Relaxed structures from a DFT study of gaseous B(SH); name: (sulfanyl)boron

They can include metastable forms and fragments. An ion may have rearranged or come apart. Learned potentials proposed many of the starting structures.

The neutral form of B(SH) (1 B, 1 H and 1 S atoms, singlet), relaxed in ωB97X-D3(BJ):
3
pbc="F F F"
B 0.265 -0.845 0.892
S -0.717 0.153 -0.244
H 0.451 0.692 -0.647

The cation of B(SH) (1 B, 1 H and 1 S atoms, charge +1, doublet), relaxed in ωB97X-D3(BJ):
3
pbc="F F F"
B 0.24 -0.806 0.836
S -0.709 0.13 -0.206
H 0.469 0.677 -0.63

The anion of B(SH) (1 B, 1 H and 1 S atoms, charge -1, doublet), relaxed in ωB97X-D3(BJ):
3
pbc="F F F"
B 0.168 -0.963 1.034
S -0.589 0.134 -0.199
H 0.421 0.829 -0.835
